Relaxed structures from a DFT study of CNH adsorbed on Si-terminated hexagonal MoSi2(10-11)

They can include metastable forms and reference structures, such as a clean host or a free molecule. Learned potentials proposed many of the starting structures, and made any amorphous part.

A slab (CHMo18NSi42), relaxed in rev-vdW-DF2 with the first 27 atoms held:
63
Lattice="10.3614 0 0 -1.1248 10.3002 0 0 0 22.5" pbc="T T F"
Si 4.466 0.665 6
Si 9.451 2.389 6.018
Si 7.545 4.098 6
Si 2.169 5.822 6.018
Si 0.262 7.532 6
Si 5.248 9.255 6.018
Si 1.502 1.751 6.596
Si 4.58 5.184 6.596
Si 7.659 8.617 6.596
Si 7.383 1.099 7.139
Mo 5.476 2.832 7.148
Si 0.1 4.532 7.139
Mo 8.555 6.265 7.148
Si 3.179 7.965 7.139
Mo 1.273 9.699 7.148
Mo 9.818 0.487 7.717
Mo 2.536 3.92 7.717
Mo 5.614 7.354 7.717
Si 3.408 1.566 8.296
Mo 8.417 3.292 8.287
Si 6.487 4.999 8.296
Mo 1.134 6.726 8.287
Si -0.796 8.433 8.296
Mo 4.213 10.159 8.287
Si 0.491 2.657 8.839
Si 3.57 6.09 8.839
Si 6.649 9.524 8.839
Si 1.391 0.375 9.383
Si 6.362 2.099 9.419
Si 4.488 3.798 9.359
Si 9.427 5.529 9.413
Si 7.541 7.233 9.356
Si 2.15 8.994 9.427
Si 8.748 1.479 10.056
Si 1.47 4.913 10.096
Si 4.531 8.336 10.091
Mo 2.353 2.564 10.491
Mo 5.387 5.987 10.524
Mo 8.518 9.428 10.475
Si 4.294 0.808 10.595
Si 7.357 4.269 10.597
Si 0.052 7.694 10.58
Mo 6.717 0.158 11.15
Mo 2.438 7.074 11.147
Mo 9.804 3.606 11.212
Mo 5.311 3.014 11.608
Mo 8.326 6.498 11.594
Mo 1.087 9.94 11.636
Si 3.415 4.553 11.745
Si 6.504 8.153 11.735
Si 0.211 1.165 11.793
Si 7.693 2.372 12.241
Si 0.219 5.758 12.247
Si 3.526 9.232 12.307
Si 3.359 1.723 12.829
Si 6.381 5.176 12.835
Si 9.337 8.605 12.832
Si 1.328 3.032 12.883
Si 7.569 10.263 12.875
C 2.936 5.863 12.953
Si 4.523 6.894 13.002
N 1.658 6.391 13.168
H 1.577 7.169 13.837

A slab (CHMo18NSi42), relaxed in rev-vdW-DF2 with the first 27 atoms held:
63
Lattice="10.3614 0 0 -1.1248 10.3002 0 0 0 22.5" pbc="T T F"
Si 4.466 0.665 6
Si 9.451 2.389 6.018
Si 7.545 4.098 6
Si 2.169 5.822 6.018
Si 0.262 7.532 6
Si 5.248 9.255 6.018
Si 1.502 1.751 6.596
Si 4.58 5.184 6.596
Si 7.659 8.617 6.596
Si 7.383 1.099 7.139
Mo 5.476 2.832 7.148
Si 0.1 4.532 7.139
Mo 8.555 6.265 7.148
Si 3.179 7.965 7.139
Mo 1.273 9.699 7.148
Mo 9.818 0.487 7.717
Mo 2.536 3.92 7.717
Mo 5.614 7.354 7.717
Si 3.408 1.566 8.296
Mo 8.417 3.292 8.287
Si 6.487 4.999 8.296
Mo 1.134 6.726 8.287
Si -0.796 8.433 8.296
Mo 4.213 10.159 8.287
Si 0.491 2.657 8.839
Si 3.57 6.09 8.839
Si 6.649 9.524 8.839
Si 1.387 0.377 9.39
Si 6.362 2.083 9.416
Si 4.495 3.791 9.35
Si 9.429 5.53 9.426
Si 7.552 7.236 9.358
Si 2.147 9.011 9.416
Si 8.76 1.464 10.058
Si 1.46 4.898 10.074
Si 4.539 8.344 10.084
Mo 2.345 2.579 10.499
Mo 5.385 5.99 10.542
Mo 8.515 9.412 10.47
Si 4.28 0.824 10.632
Si 7.37 4.256 10.566
Si 0.064 7.701 10.621
Mo 2.471 7.057 11.07
Mo 6.717 0.154 11.169
Mo 9.795 3.571 11.196
Mo 5.316 3.007 11.604
Mo 8.318 6.487 11.609
Mo 1.069 9.941 11.64
Si 3.495 4.622 11.671
Si 6.515 8.158 11.723
Si 0.261 1.204 11.799
Si 7.701 2.363 12.226
Si 0.264 5.774 12.229
Si 3.476 9.201 12.283
Si 6.419 5.095 12.78
Si 7.609 10.259 12.846
Si 3.2 1.827 12.871
Si 1.272 3.343 12.946
C 2.756 5.792 12.889
Si 9.368 8.603 12.855
Si 4.25 6.915 13.016
N 1.525 5.291 13.525
H 1.41 5.488 14.529
